Relaxed surfaces of NaAs4O6Cl (P6/mmm)

Miller indices refer to the conventional cell with roughly a = 5.2 Å, c = 8.6 Å. A slab's termination, or an adsorbate's site, needn't be the most stable one. Unless it was free, the lattice is the bulk crystal's, which may come from another functional.

A (0001) slab (16 As, 4 Cl, 4 Na and 24 O atoms), relaxed in r2SCAN+rVV10 with the first 26 atoms held:
48
Lattice="5.2613 0 0 0 9.1129 0 0 0 32.1004" pbc="T T F"
Na 0 0 11.73
Na 2.631 4.556 11.73
O 2.631 0 13.244
O 1.315 2.278 13.244
O 3.946 2.278 13.244
O 0 4.556 13.244
O 1.315 6.835 13.244
O 3.946 6.835 13.244
As 2.631 1.519 14.242
As 0 3.038 14.242
As 0 6.075 14.242
As 2.631 7.594 14.242
Cl 0 0 16.05
Cl 2.631 4.556 16.05
As 2.631 1.519 17.858
As 0 3.038 17.858
As 0 6.075 17.858
As 2.631 7.594 17.858
O 2.631 0 18.856
O 1.315 2.278 18.856
O 3.946 2.278 18.856
O 0 4.556 18.856
O 1.315 6.835 18.856
O 3.946 6.835 18.856
Na 0 0 20.37
Na 2.631 4.556 20.37
Cl 0 0 8.414
As 2.631 1.487 9.301
As 0 3.001 9.278
As 0 6.112 9.278
As 2.631 7.626 9.301
O 0 4.556 10.194
O 2.631 0 10.317
O 1.346 2.342 10.258
O 3.915 2.342 10.258
O 1.346 6.771 10.258
O 3.915 6.771 10.258
O 1.285 2.215 21.842
O 3.977 2.215 21.842
O 0 4.556 21.783
O 1.285 6.898 21.842
O 3.977 6.898 21.842
O 2.631 0 21.906
As 2.631 1.556 22.823
As 0 3.07 22.8
As 0 6.043 22.8
As 2.631 7.557 22.823
Cl 2.631 4.556 23.686

A (11-20) slab (16 As, 4 Cl, 4 Na and 24 O atoms), relaxed in r2SCAN+rVV10 with the first 20 atoms held:
48
Lattice="8.6402 0 0 0 9.1129 0 0 0 25.3427" pbc="T T F"
Na 0 0 11.356
Cl 4.32 0 11.356
As 2.512 3.038 11.356
As 6.128 3.038 11.356
O 1.514 4.556 11.356
O 7.126 4.556 11.356
As 2.512 6.075 11.356
As 6.128 6.075 11.356
O 1.514 2.278 12.671
O 7.126 2.278 12.671
O 1.514 6.835 12.671
O 7.126 6.835 12.671
O 1.514 0 13.987
O 7.126 0 13.987
As 2.512 1.519 13.987
As 6.128 1.519 13.987
Na 0 4.556 13.987
Cl 4.32 4.556 13.987
As 2.512 7.594 13.987
As 6.128 7.594 13.987
O 0.002 1.907 7.902
O 0.002 7.206 7.902
As 1.664 1.596 8.53
As 6.984 1.591 8.528
As 1.664 7.517 8.53
As 6.984 7.522 8.528
Cl 4.285 4.556 9.205
O 1.399 0 9.303
O 7.253 0 9.315
Na 0.001 4.556 9.683
O 7.239 2.453 10.043
O 7.239 6.66 10.043
O 1.395 2.442 10.052
O 1.395 6.671 10.052
O 1.401 2.103 15.3
O 7.245 2.114 15.29
O 1.401 7.01 15.3
O 7.245 6.998 15.29
Na 8.639 0 15.66
O 1.387 4.556 16.028
O 7.241 4.556 16.039
Cl 4.355 0 16.138
As 1.656 2.966 16.815
As 6.976 2.96 16.813
As 1.656 6.147 16.815
As 6.976 6.153 16.813
O 8.638 2.649 17.441
O 8.638 6.464 17.441

A (0001) slab (24 As, 6 Cl, 6 Na and 36 O atoms), relaxed in r2SCAN+rVV10 with the first 26 atoms held:
72
Lattice="5.2613 0 0 0 9.1129 0 0 0 40.7407" pbc="T T F"
Cl 0 0 16.05
Cl 2.631 4.556 16.05
As 2.631 1.519 17.858
As 0 3.038 17.858
As 0 6.075 17.858
As 2.631 7.594 17.858
O 2.631 0 18.856
O 1.315 2.278 18.856
O 3.946 2.278 18.856
O 0 4.556 18.856
O 1.315 6.835 18.856
O 3.946 6.835 18.856
Na 0 0 20.37
Na 2.631 4.556 20.37
O 2.631 0 21.885
O 1.315 2.278 21.885
O 3.946 2.278 21.885
O 0 4.556 21.885
O 1.315 6.835 21.885
O 3.946 6.835 21.885
As 2.631 1.519 22.882
As 0 3.038 22.882
As 0 6.075 22.882
As 2.631 7.594 22.882
Cl 0 0 24.69
Cl 2.631 4.556 24.69
Cl 0 0 8.374
As 2.631 1.502 9.28
As 0 3.017 9.298
As 0 6.096 9.298
As 2.631 7.611 9.28
O 0 4.556 10.239
O 2.631 0 10.273
O 1.333 2.307 10.26
O 3.928 2.307 10.26
O 1.333 6.806 10.26
O 3.928 6.806 10.26
Na 0 0 11.359
Na 2.631 4.556 12.092
O 2.631 0 13.246
O 1.328 2.309 13.277
O 3.934 2.309 13.277
O 0 4.556 13.306
O 1.328 6.804 13.277
O 3.934 6.804 13.277
As 2.631 1.507 14.234
As 2.631 7.606 14.234
As 0 3.026 14.263
As 0 6.087 14.263
As 2.631 1.531 26.477
As 0 3.05 26.506
As 0 6.063 26.506
As 2.631 7.582 26.477
O 2.631 0 27.435
O 1.303 2.247 27.464
O 3.958 2.247 27.464
O 0 4.556 27.495
O 1.303 6.865 27.464
O 3.958 6.865 27.464
Na 0 0 28.649
Na 2.631 4.556 29.382
O 2.631 0 30.502
O 1.297 2.249 30.481
O 3.964 2.249 30.481
O 0 4.556 30.468
O 1.297 6.864 30.481
O 3.964 6.864 30.481
As 2.631 1.539 31.442
As 2.631 7.574 31.442
As 0 3.055 31.461
As 0 6.058 31.461
Cl 2.631 4.556 32.367
